Relaxed structures from a DFT study of these cases:
- tricarbonyl(trimethylenemethane)ruthenium adsorbed on a full inhibitor layer of acetylacetone (enol) (bound by Hacac → C5H7O2* + ½ H2; 2.7 per nm²) on bare Cu(111)
- the reaction Ru(tmm)(CO)3 → Ru(tmm)(CO)2* + CO* (Ru(tmm)(CO)3 = tricarbonyl(trimethylenemethane)ruthenium) at a full inhibitor layer of acetylacetone (enol) (bound by Hacac → C5H7O2* + ½ H2; 2.7 per nm²) on bare Cu(111)
- the reaction [C5H7O2]* + Ru(tmm)(CO)3 → [C5H7O2]Ru(tmm)(CO)2* + CO (Ru(tmm)(CO)3 = tricarbonyl(trimethylenemethane)ruthenium) at a full inhibitor layer of acetylacetone (enol) (bound by Hacac → C5H7O2* + ½ H2; 2.7 per nm²) on bare Cu(111)
- tricarbonyl(trimethylenemethane)ruthenium adsorbed on a full inhibitor layer of acetylacetone (enol) (bound by Hacac → C5H7O2* + ½ H2; 2.7 per nm²), less one molecule per cell, on bare Cu(111)
- the reaction Ru(tmm)(CO)3 → Ru(tmm)(CO)2* + CO* (Ru(tmm)(CO)3 = tricarbonyl(trimethylenemethane)ruthenium) at a full inhibitor layer of acetylacetone (enol) (bound by Hacac → C5H7O2* + ½ H2; 2.7 per nm²), less one molecule per cell, on bare Cu(111)

They can include metastable forms and reference structures, such as a clean host or a free molecule. Learned potentials proposed many of the starting structures, and made any amorphous part.

A slab (C15Cu108H21O6), relaxed in r2SCAN+rVV10 with the first 54 atoms held:
150
Lattice="13.0813 0 0 -6.5407 11.3288 0 0 0 25" pbc="T T F"
Cu 2.907 0 6
Cu 7.267 0 6
Cu 11.628 0 6
Cu 0.727 1.259 6
Cu 5.087 1.259 6
Cu 9.448 1.259 6
Cu -1.454 2.518 6
Cu 2.907 2.518 6
Cu 7.267 2.518 6
Cu 0.727 3.776 6
Cu 5.087 3.776 6
Cu 9.448 3.776 6
Cu -1.454 5.035 6
Cu 2.907 5.035 6
Cu 7.267 5.035 6
Cu -3.634 6.294 6
Cu 0.727 6.294 6
Cu 5.087 6.294 6
Cu -1.454 7.553 6
Cu 2.907 7.553 6
Cu 7.267 7.553 6
Cu -3.634 8.811 6
Cu 0.727 8.811 6
Cu 5.087 8.811 6
Cu -5.814 10.07 6
Cu -1.453 10.07 6
Cu 2.907 10.07 6
Cu 1.454 0 8.056
Cu 5.814 0 8.056
Cu 10.174 0 8.056
Cu -0.727 1.259 8.056
Cu 3.634 1.259 8.056
Cu 7.994 1.259 8.056
Cu 1.454 2.518 8.056
Cu 5.814 2.518 8.056
Cu 10.174 2.518 8.056
Cu -0.727 3.776 8.056
Cu 3.634 3.776 8.056
Cu 7.994 3.776 8.056
Cu -2.907 5.035 8.056
Cu 1.454 5.035 8.056
Cu 5.814 5.035 8.056
Cu -0.727 6.294 8.056
Cu 3.634 6.294 8.056
Cu 7.994 6.294 8.056
Cu -2.907 7.553 8.056
Cu 1.454 7.553 8.056
Cu 5.814 7.553 8.056
Cu -5.087 8.811 8.056
Cu -0.727 8.811 8.056
Cu 3.634 8.811 8.056
Cu -2.907 10.07 8.056
Cu 1.454 10.07 8.056
Cu 5.814 10.07 8.056
Cu 2.174 1.231 10.122
Cu 6.54 1.25 10.097
Cu 10.898 1.248 10.098
Cu -0.005 2.505 10.087
Cu 4.373 2.514 10.112
Cu 8.711 2.509 10.117
Cu 2.175 3.759 10.084
Cu 6.529 3.764 10.13
Cu 10.882 3.765 10.118
Cu -0.007 5.027 10.08
Cu 4.352 5.001 10.111
Cu 8.707 5.019 10.1
Cu -2.186 6.283 10.08
Cu 2.174 6.28 10.082
Cu 6.528 6.267 10.093
Cu -0.006 7.532 10.088
Cu 8.713 7.543 10.066
Cu 4.356 7.557 10.106
Cu -2.178 8.798 10.08
Cu 2.174 8.809 10.112
Cu 6.528 8.818 10.119
Cu -0.007 10.049 10.076
Cu -4.378 10.06 10.127
Cu 4.354 10.06 10.144
Cu -2.208 11.308 10.111
Cu 2.179 11.311 10.099
Cu 6.537 11.315 10.139
Cu 5.074 1.209 12.122
Cu 0.775 1.322 12.134
Cu 9.415 1.257 12.103
Cu 7.221 2.423 12.147
Cu 2.905 2.519 12.105
Cu -1.467 2.578 12.124
Cu 0.736 3.816 12.11
Cu 2.872 5.032 12.123
Cu -1.442 5.053 12.13
Cu 7.24 5.077 12.146
Cu -3.607 6.297 12.113
Cu 0.714 6.284 12.143
Cu 5.06 6.267 12.097
Cu -1.446 7.527 12.142
Cu 2.873 7.504 12.13
Cu 7.3 7.494 12.072
Cu -3.595 8.739 12.08
Cu 0.692 8.769 12.136
Cu -1.451 10.019 12.123
Cu 0.673 11.277 12.106
Cu 5.084 11.303 12.121
Cu 5.063 3.745 12.216
Cu 9.485 3.788 12.165
Cu 5.055 8.718 12.198
Cu 2.828 9.979 12.18
Cu 7.284 10.003 12.185
Cu -3.589 11.312 12.223
O 7.973 3.765 13.638
O -0.627 1.218 13.672
O 3.539 11.229 13.704
O 5.993 9.34 13.915
O -4.678 10.691 13.886
O 5.145 3.895 14.187
H 5.718 6.802 14.831
C 8.034 3.739 14.938
C 6.481 8.768 14.95
H -2.362 9.695 14.926
C 12.38 1.152 14.954
C -4.447 10.02 14.954
C 3.71 11.208 14.979
H 9.967 2.873 15.072
H 9.942 4.623 15.17
H 2.579 9.455 15.346
H 1.36 1.403 15.366
H 0.414 2.877 15.437
C 5.562 3.82 15.366
C 9.417 3.719 15.498
C 5.686 7.644 15.538
C 7.72 9.117 15.508
C 11.323 0.515 15.613
H 4.637 7.935 15.625
C -3.095 10.201 15.569
H 1.704 10.946 15.611
H -2.825 11.26 15.568
C 0.406 1.815 15.705
C 6.922 3.739 15.762
C 2.676 10.464 15.759
H 3.758 3.085 16.22
C 4.502 3.854 16.439
H 3.984 4.815 16.386
H 8.028 8.592 16.402
H 6.071 7.31 16.501
H 9.433 3.657 16.585
H -3.028 9.789 16.574
H 11.361 0.473 16.693
H 0.311 1.706 16.783
H 7.115 3.697 16.826
H 2.901 10.416 16.823
H 4.9 3.711 17.442

A slab (C15Cu108H21O6), relaxed in r2SCAN+rVV10 with the first 54 atoms held:
150
Lattice="13.0813 0 0 -6.5407 11.3288 0 0 0 25" pbc="T T F"
Cu 2.907 0 6
Cu 7.267 0 6
Cu 11.628 0 6
Cu 0.727 1.259 6
Cu 5.087 1.259 6
Cu 9.448 1.259 6
Cu -1.454 2.518 6
Cu 2.907 2.518 6
Cu 7.267 2.518 6
Cu 0.727 3.776 6
Cu 5.087 3.776 6
Cu 9.448 3.776 6
Cu -1.454 5.035 6
Cu 2.907 5.035 6
Cu 7.267 5.035 6
Cu -3.634 6.294 6
Cu 0.727 6.294 6
Cu 5.087 6.294 6
Cu -1.454 7.553 6
Cu 2.907 7.553 6
Cu 7.267 7.553 6
Cu -3.634 8.811 6
Cu 0.727 8.811 6
Cu 5.087 8.811 6
Cu -5.814 10.07 6
Cu -1.453 10.07 6
Cu 2.907 10.07 6
Cu 1.454 0 8.056
Cu 5.814 0 8.056
Cu 10.174 0 8.056
Cu -0.727 1.259 8.056
Cu 3.634 1.259 8.056
Cu 7.994 1.259 8.056
Cu 1.454 2.518 8.056
Cu 5.814 2.518 8.056
Cu 10.174 2.518 8.056
Cu -0.727 3.776 8.056
Cu 3.634 3.776 8.056
Cu 7.994 3.776 8.056
Cu -2.907 5.035 8.056
Cu 1.454 5.035 8.056
Cu 5.814 5.035 8.056
Cu -0.727 6.294 8.056
Cu 3.634 6.294 8.056
Cu 7.994 6.294 8.056
Cu -2.907 7.553 8.056
Cu 1.454 7.553 8.056
Cu 5.814 7.553 8.056
Cu -5.087 8.811 8.056
Cu -0.727 8.811 8.056
Cu 3.634 8.811 8.056
Cu -2.907 10.07 8.056
Cu 1.454 10.07 8.056
Cu 5.814 10.07 8.056
Cu 2.166 1.234 10.119
Cu 6.533 1.239 10.075
Cu 10.895 1.249 10.119
Cu 0.007 2.496 10.103
Cu 4.362 2.517 10.104
Cu 8.722 2.489 10.096
Cu 2.171 3.763 10.079
Cu 6.533 3.773 10.121
Cu 10.9 3.774 10.071
Cu -0.004 5.029 10.083
Cu 4.353 5.012 10.105
Cu 8.698 5.03 10.116
Cu -2.207 6.28 10.111
Cu 2.17 6.282 10.087
Cu 6.531 6.279 10.129
Cu -0.001 7.537 10.081
Cu 4.346 7.533 10.081
Cu 8.71 7.538 10.142
Cu -2.191 8.803 10.12
Cu 2.174 8.799 10.079
Cu 6.527 8.8 10.079
Cu -4.365 10.055 10.106
Cu -0.016 10.052 10.108
Cu 4.357 10.087 10.112
Cu -2.185 11.306 10.1
Cu 2.182 11.323 10.102
Cu 6.518 11.326 10.138
Cu 2.915 0.042 12.126
Cu 5.11 1.266 12.107
Cu 2.904 2.529 12.123
Cu 7.282 2.464 12.101
Cu -1.441 2.559 12.084
Cu 9.474 3.72 12.077
Cu 0.732 3.787 12.127
Cu -1.426 5.009 12.133
Cu 2.86 5.022 12.116
Cu 0.722 6.273 12.142
Cu 4.998 6.313 12.123
Cu -1.407 7.507 12.113
Cu 2.863 7.526 12.137
Cu 7.163 7.534 12.127
Cu -3.587 8.753 12.144
Cu 0.729 8.775 12.136
Cu 5.005 8.793 12.09
Cu 2.854 10.012 12.11
Cu 7.224 10.073 12.082
Cu 0.724 11.311 12.122
Cu 9.418 1.24 12.192
Cu 0.739 1.288 12.2
Cu 5.043 3.732 12.187
Cu 7.287 4.989 12.169
Cu -3.557 6.246 12.195
Cu -1.372 10.058 12.182
Cu 5.071 11.316 12.219
O 7.888 8.849 13.637
O -2.813 10.125 13.713
O 5.884 4.835 13.791
O 10.511 0.543 13.912
O 8.399 5.926 13.875
O 0.264 0.555 14.036
C -5.201 9.027 14.913
C 10.644 1.186 15.013
H 8.858 2.33 14.995
H 1.647 2.664 15.001
C 6.152 4.472 14.996
C 8.477 5.353 15.013
C -2.934 10.022 14.988
C 0.059 1.276 15.067
H 4.906 2.774 15.13
H -2.603 4.688 15.069
H 6.348 7.621 15.346
H 5.822 9.299 15.262
H 5.04 0.157 15.546
H -0.887 9.847 15.474
C 11.867 1.533 15.598
H 4.143 4.264 15.648
C 7.379 4.717 15.617
H -2.818 6.336 15.631
C 6.625 8.643 15.62
C -4.1 9.547 15.599
H 8.695 0.755 15.747
C 9.362 1.617 15.659
C 1.268 1.905 15.697
C 5.078 3.699 15.692
C 9.823 5.337 15.667
H 2.053 1.153 15.805
C -1.747 10.447 15.788
H 11.821 2.11 16.512
H 9.512 2.077 16.635
H 7.521 4.315 16.612
H 1.055 2.375 16.657
H 5.326 3.464 16.726
H 9.793 4.968 16.691
H 6.708 8.732 16.702
H -4.151 9.579 16.679
H -1.9 10.342 16.861

A slab (C22Cu108H27O9Ru), relaxed in r2SCAN+rVV10 with the first 54 atoms held:
167
Lattice="13.0813 0 0 -6.5407 11.3288 0 0 0 25" pbc="T T F"
Cu 2.907 0 6
Cu 7.267 0 6
Cu 11.628 0 6
Cu 0.727 1.259 6
Cu 5.087 1.259 6
Cu 9.448 1.259 6
Cu -1.454 2.518 6
Cu 2.907 2.518 6
Cu 7.267 2.518 6
Cu 0.727 3.776 6
Cu 5.087 3.776 6
Cu 9.448 3.776 6
Cu -1.454 5.035 6
Cu 2.907 5.035 6
Cu 7.267 5.035 6
Cu -3.634 6.294 6
Cu 0.727 6.294 6
Cu 5.087 6.294 6
Cu -1.454 7.553 6
Cu 2.907 7.553 6
Cu 7.267 7.553 6
Cu -3.634 8.811 6
Cu 0.727 8.811 6
Cu 5.087 8.811 6
Cu -5.814 10.07 6
Cu -1.453 10.07 6
Cu 2.907 10.07 6
Cu 1.454 0 8.056
Cu 5.814 0 8.056
Cu 10.174 0 8.056
Cu -0.727 1.259 8.056
Cu 3.634 1.259 8.056
Cu 7.994 1.259 8.056
Cu 1.454 2.518 8.056
Cu 5.814 2.518 8.056
Cu 10.174 2.518 8.056
Cu -0.727 3.776 8.056
Cu 3.634 3.776 8.056
Cu 7.994 3.776 8.056
Cu -2.907 5.035 8.056
Cu 1.454 5.035 8.056
Cu 5.814 5.035 8.056
Cu -0.727 6.294 8.056
Cu 3.634 6.294 8.056
Cu 7.994 6.294 8.056
Cu -2.907 7.553 8.056
Cu 1.454 7.553 8.056
Cu 5.814 7.553 8.056
Cu -5.087 8.811 8.056
Cu -0.727 8.811 8.056
Cu 3.634 8.811 8.056
Cu -2.907 10.07 8.056
Cu 1.454 10.07 8.056
Cu 5.814 10.07 8.056
Cu 2.155 1.249 10.087
Cu 6.537 1.257 10.096
Cu 10.89 1.254 10.143
Cu -0.02 2.498 10.103
Cu 4.355 2.518 10.099
Cu 8.713 2.495 10.136
Cu 2.154 3.773 10.098
Cu 6.524 3.76 10.118
Cu 10.88 3.753 10.108
Cu 0.004 5.036 10.077
Cu 4.359 5.002 10.112
Cu 8.707 5.019 10.085
Cu -2.166 6.274 10.093
Cu 2.177 6.29 10.101
Cu 6.55 6.293 10.107
Cu 0.01 7.545 10.095
Cu 4.319 7.538 10.093
Cu -4.362 7.554 10.113
Cu -2.189 8.798 10.135
Cu 2.167 8.793 10.099
Cu 6.535 8.784 10.083
Cu -4.355 10.042 10.097
Cu -0.015 10.034 10.131
Cu 4.357 10.065 10.093
Cu -2.175 11.306 10.083
Cu 2.182 11.324 10.11
Cu 6.524 11.327 10.086
Cu 2.888 0.013 12.072
Cu 5.053 1.236 12.09
Cu 7.203 2.44 12.144
Cu 2.877 2.502 12.103
Cu 0.742 3.765 12.149
Cu 9.441 3.791 12.146
Cu 2.883 5.028 12.109
Cu 7.221 5.082 12.101
Cu -3.585 6.273 12.07
Cu 5.067 6.287 12.079
Cu -1.393 7.499 12.103
Cu 5.085 8.779 12.09
Cu 2.911 10.025 12.09
Cu 7.266 10.043 12.057
Cu 5.061 11.225 12.139
Cu 0.709 11.321 12.093
Cu 0.769 1.228 12.162
Cu 9.445 1.21 12.221
Cu 11.603 2.554 12.185
Cu 5.047 3.774 12.224
Cu -1.459 5.022 12.155
Cu 0.745 6.274 12.166
Cu 2.909 7.531 12.236
Cu 7.227 7.543 12.19
Cu -3.624 8.807 12.191
Cu 0.747 8.815 12.2
Cu -1.452 10.096 12.193
O 7.878 3.806 13.607
C -0.626 3.948 13.563
O 12.402 1.016 13.659
O 8.543 7.795 13.838
O -2.296 9.441 13.929
O 9.569 1.3 14.205
O 5.002 3.396 14.198
H 4.237 6.949 14.32
Ru 1.275 7.499 14.452
C 0.992 9.354 14.483
H 2.755 4.955 14.58
O -0.661 3.859 14.734
H 9.467 5.488 14.845
C -0.512 7.054 14.837
O 0.867 10.455 14.839
H 4.192 0.59 14.861
C 7.876 4.097 14.879
C 3.53 7.502 14.935
C 12.452 0.948 14.955
C -4.733 8.267 15.019
C -2.823 9.865 15.011
H 1.313 0.109 15.097
H 1.255 1.862 15.207
H 9.96 3.861 15.247
H 6.252 8.291 15.213
C 2.141 5.537 15.261
O -1.531 6.787 15.306
H 3.867 8.481 15.258
C 9.982 1.113 15.375
C 5.455 3.563 15.357
C 9.171 4.599 15.414
C 0.748 0.944 15.525
H 6.971 6.734 15.579
C -3.921 9.233 15.616
C -2.261 11.117 15.608
C 6.772 3.965 15.699
C 7.104 7.811 15.708
C 11.334 0.917 15.764
H 1.405 4.979 15.826
C 2.673 6.746 15.802
H -1.195 10.997 15.802
H 7.983 1.393 16.092
H 3.588 2.87 16.142
H 3.76 0.085 16.518
C 8.967 1.163 16.491
C 4.5 3.342 16.504
H 9.123 4.854 16.471
H 0.756 0.877 16.612
C 1.776 7.513 16.602
H -4.235 9.605 16.582
H 11.513 0.844 16.83
H 6.942 4.161 16.751
H 7.089 8.07 16.766
H 4.235 4.306 16.949
H 8.929 0.201 17.008
H 2.093 8.486 16.958
H 9.255 1.917 17.228
H 1.041 6.998 17.209
H 4.957 2.733 17.286

A slab (C22Cu108H27O9Ru), relaxed in r2SCAN+rVV10 with the first 54 atoms held:
167
Lattice="13.0813 0 0 -6.5407 11.3288 0 0 0 25" pbc="T T F"
Cu 2.907 0 6
Cu 7.267 0 6
Cu 11.628 0 6
Cu 0.727 1.259 6
Cu 5.087 1.259 6
Cu 9.448 1.259 6
Cu -1.454 2.518 6
Cu 2.907 2.518 6
Cu 7.267 2.518 6
Cu 0.727 3.776 6
Cu 5.087 3.776 6
Cu 9.448 3.776 6
Cu -1.454 5.035 6
Cu 2.907 5.035 6
Cu 7.267 5.035 6
Cu -3.634 6.294 6
Cu 0.727 6.294 6
Cu 5.087 6.294 6
Cu -1.454 7.553 6
Cu 2.907 7.553 6
Cu 7.267 7.553 6
Cu -3.634 8.811 6
Cu 0.727 8.811 6
Cu 5.087 8.811 6
Cu -5.814 10.07 6
Cu -1.453 10.07 6
Cu 2.907 10.07 6
Cu 1.454 0 8.056
Cu 5.814 0 8.056
Cu 10.174 0 8.056
Cu -0.727 1.259 8.056
Cu 3.634 1.259 8.056
Cu 7.994 1.259 8.056
Cu 1.454 2.518 8.056
Cu 5.814 2.518 8.056
Cu 10.174 2.518 8.056
Cu -0.727 3.776 8.056
Cu 3.634 3.776 8.056
Cu 7.994 3.776 8.056
Cu -2.907 5.035 8.056
Cu 1.454 5.035 8.056
Cu 5.814 5.035 8.056
Cu -0.727 6.294 8.056
Cu 3.634 6.294 8.056
Cu 7.994 6.294 8.056
Cu -2.907 7.553 8.056
Cu 1.454 7.553 8.056
Cu 5.814 7.553 8.056
Cu -5.087 8.811 8.056
Cu -0.727 8.811 8.056
Cu 3.634 8.811 8.056
Cu -2.907 10.07 8.056
Cu 1.454 10.07 8.056
Cu 5.814 10.07 8.056
Cu 2.179 1.237 10.071
Cu 10.911 1.247 10.115
Cu 6.542 1.258 10.088
Cu -0.013 2.501 10.071
Cu 4.367 2.522 10.102
Cu 8.705 2.516 10.091
Cu 2.149 3.77 10.082
Cu 6.52 3.767 10.131
Cu 10.88 3.763 10.1
Cu -0.006 5.026 10.083
Cu 4.357 5.003 10.104
Cu 8.704 5.019 10.091
Cu -2.158 6.276 10.103
Cu 2.176 6.293 10.094
Cu 6.55 6.296 10.108
Cu 0.008 7.547 10.096
Cu 4.318 7.543 10.1
Cu -4.359 7.56 10.122
Cu 2.164 8.788 10.109
Cu 6.537 8.807 10.117
Cu -0.022 10.039 10.129
Cu 4.35 10.061 10.083
Cu -2.194 11.303 10.117
Cu 2.166 11.311 10.069
Cu 6.529 11.301 10.096
Cu -2.189 8.791 10.159
Cu -4.366 10.049 10.158
Cu 7.267 0.01 12.097
Cu 2.939 0.062 12.144
Cu 9.441 1.227 12.088
Cu 0.704 1.273 12.061
Cu 5.087 1.265 12.099
Cu 7.235 2.446 12.139
Cu 2.902 2.54 12.068
Cu 0.733 3.744 12.149
Cu 9.462 3.749 12.148
Cu 2.877 5.018 12.085
Cu 7.232 5.08 12.124
Cu -3.574 6.246 12.061
Cu 0.737 6.243 12.141
Cu 5.052 6.286 12.067
Cu -1.374 7.475 12.149
Cu 5.023 8.773 12.088
Cu 2.88 10.066 12.073
Cu 11.607 2.485 12.179
Cu -1.444 4.982 12.192
Cu 7.199 7.518 12.167
Cu -3.576 8.762 12.227
Cu 0.727 8.827 12.195
Cu -1.434 10.103 12.209
Cu 7.206 10.051 12.152
Cu 5.036 11.318 12.166
Cu 5.063 3.774 12.265
Cu 2.871 7.527 12.264
C -0.67 3.687 13.563
O 7.934 3.782 13.616
O -4.998 11.302 13.697
O 8.267 8.083 13.781
O -2.45 9.524 13.956
O 5.472 10.343 13.989
O 5.049 3.941 14.29
H 4.006 6.678 14.255
Ru 1.078 7.488 14.429
C 0.965 9.374 14.439
H 2.343 4.879 14.611
H 2.264 2.455 14.664
O -0.638 3.665 14.741
C 1.269 0.6 14.794
C -0.711 7.053 14.812
C 3.357 7.34 14.829
O 1.002 10.475 14.819
C 8.018 3.694 14.915
H 9.903 2.729 14.95
C 8.185 8.316 15.04
C 5.484 11.077 15.036
H 9.925 0.049 15.147
H 3.794 8.299 15.081
H 3.308 1.135 15.154
H 9.976 4.463 15.174
H 6.092 8.107 15.226
C -2.778 9.617 15.184
C 2.308 1.55 15.289
C 1.815 5.529 15.301
O -1.72 6.721 15.268
C 9.404 3.57 15.444
C 5.555 3.879 15.437
C 0.054 0.488 15.465
H 7.001 6.655 15.62
H -1.34 11.154 15.567
C 6.991 7.744 15.732
C -3.94 9.054 15.734
C 6.93 3.731 15.761
C 2.468 6.711 15.765
C 4.21 11.145 15.825
H 1.068 5.054 15.925
C -1.832 10.338 16.097
H 2.146 1.837 16.327
H 3.603 3.772 16.321
H 3.996 10.163 16.255
H -0.062 1.084 16.359
H -1.045 9.642 16.406
H 9.434 3.436 16.524
H 10.791 0.552 16.627
C 4.619 4.016 16.614
C 1.666 7.576 16.563
H 7.156 3.664 16.817
H 6.954 8.003 16.789
H -4.1 9.194 16.795
H 4.624 5.058 16.949
H 2.059 8.543 16.856
H -2.333 10.707 16.992
H 0.924 7.142 17.222
H 4.936 3.397 17.454

A slab (C15Cu108H21O6), relaxed in r2SCAN+rVV10 with the first 54 atoms held:
150
Lattice="13.0813 0 0 -6.5407 11.3288 0 0 0 25" pbc="T T F"
Cu 2.907 0 6
Cu 7.267 0 6
Cu 11.628 0 6
Cu 0.727 1.259 6
Cu 5.087 1.259 6
Cu 9.448 1.259 6
Cu -1.454 2.518 6
Cu 2.907 2.518 6
Cu 7.267 2.518 6
Cu 0.727 3.776 6
Cu 5.087 3.776 6
Cu 9.448 3.776 6
Cu -1.454 5.035 6
Cu 2.907 5.035 6
Cu 7.267 5.035 6
Cu -3.634 6.294 6
Cu 0.727 6.294 6
Cu 5.087 6.294 6
Cu -1.454 7.553 6
Cu 2.907 7.553 6
Cu 7.267 7.553 6
Cu -3.634 8.811 6
Cu 0.727 8.811 6
Cu 5.087 8.811 6
Cu -5.814 10.07 6
Cu -1.453 10.07 6
Cu 2.907 10.07 6
Cu 1.454 0 8.056
Cu 5.814 0 8.056
Cu 10.174 0 8.056
Cu -0.727 1.259 8.056
Cu 3.634 1.259 8.056
Cu 7.994 1.259 8.056
Cu 1.454 2.518 8.056
Cu 5.814 2.518 8.056
Cu 10.174 2.518 8.056
Cu -0.727 3.776 8.056
Cu 3.634 3.776 8.056
Cu 7.994 3.776 8.056
Cu -2.907 5.035 8.056
Cu 1.454 5.035 8.056
Cu 5.814 5.035 8.056
Cu -0.727 6.294 8.056
Cu 3.634 6.294 8.056
Cu 7.994 6.294 8.056
Cu -2.907 7.553 8.056
Cu 1.454 7.553 8.056
Cu 5.814 7.553 8.056
Cu -5.087 8.811 8.056
Cu -0.727 8.811 8.056
Cu 3.634 8.811 8.056
Cu -2.907 10.07 8.056
Cu 1.454 10.07 8.056
Cu 5.814 10.07 8.056
Cu 2.175 1.236 10.096
Cu 6.531 1.236 10.071
Cu 10.893 1.255 10.073
Cu -0.016 2.519 10.074
Cu 4.348 2.498 10.074
Cu 8.72 2.516 10.103
Cu 2.167 3.763 10.08
Cu 6.534 3.771 10.099
Cu 10.87 3.771 10.119
Cu -0.003 5.023 10.082
Cu 4.351 5.031 10.096
Cu 8.698 5.02 10.142
Cu -2.183 6.288 10.1
Cu 2.176 6.284 10.083
Cu 6.533 6.27 10.145
Cu -0.002 7.543 10.097
Cu 8.715 7.544 10.096
Cu -2.184 8.799 10.109
Cu 2.184 8.798 10.077
Cu 6.535 8.803 10.149
Cu 4.36 10.045 10.101
Cu -4.376 10.052 10.147
Cu -0.012 10.054 10.1
Cu -2.202 11.301 10.13
Cu 2.176 11.317 10.077
Cu 6.54 11.305 10.1
Cu 4.376 7.539 10.155
Cu 11.581 0.037 12.077
Cu 9.44 1.223 12.115
Cu 0.684 1.311 12.079
Cu 5.088 1.254 12.133
Cu 7.241 2.435 12.072
Cu 2.885 2.531 12.115
Cu 11.622 2.506 12.135
Cu 5.037 3.707 12.076
Cu 0.716 3.768 12.135
Cu -1.423 5.001 12.13
Cu 2.86 5.012 12.111
Cu -3.571 6.25 12.108
Cu 0.738 6.264 12.137
Cu -1.386 7.483 12.138
Cu 2.873 7.533 12.138
Cu 7.252 7.509 12.121
Cu -3.622 8.784 12.114
Cu 0.766 8.788 12.109
Cu 2.88 10.06 12.119
Cu 0.745 11.311 12.131
Cu 2.919 0.058 12.191
Cu 9.479 3.721 12.226
Cu 7.258 4.966 12.196
Cu 5.009 6.27 12.205
Cu 5.021 8.8 12.219
Cu -1.386 10.104 12.162
Cu 7.239 10.102 12.19
O 8.559 7.561 13.748
O -2.123 8.9 13.657
O 8.405 4.22 13.945
O 5.91 5.393 13.86
O 6.04 9.459 13.901
O -4.608 10.764 13.885
H 8.838 1.663 14.781
H 3.571 4.435 14.76
H 3.728 10.451 14.841
C 1.48 0.004 14.939
H 2.403 1.901 14.859
C 7.91 3.553 14.917
C 5.673 4.655 14.881
C -2.217 8.901 14.943
C 5.818 10.169 14.944
C -4.415 7.74 15.012
H -0.997 10.599 15.288
C 6.612 3.76 15.412
H 6.594 7.46 15.359
H -0.163 9.067 15.425
C 8.776 2.485 15.51
C 4.314 4.781 15.492
C -6.318 11.047 15.489
C 2.35 1.053 15.555
H 9.792 2.862 15.64
C -3.292 8.331 15.615
C 4.458 10.047 15.556
H 3.369 0.672 15.657
H 4.094 5.835 15.675
H 4.205 8.991 15.686
C -1.101 9.577 15.669
C 7.538 7.271 15.87
H 7.622 6.187 15.998
H 6.303 3.164 16.26
H -0.063 0.264 16.378
H 8.387 2.096 16.449
H 4.209 4.209 16.413
H 1.977 1.401 16.517
H 4.369 10.577 16.502
H -3.298 8.407 16.695
H -1.244 9.59 16.748
H 7.548 7.743 16.851
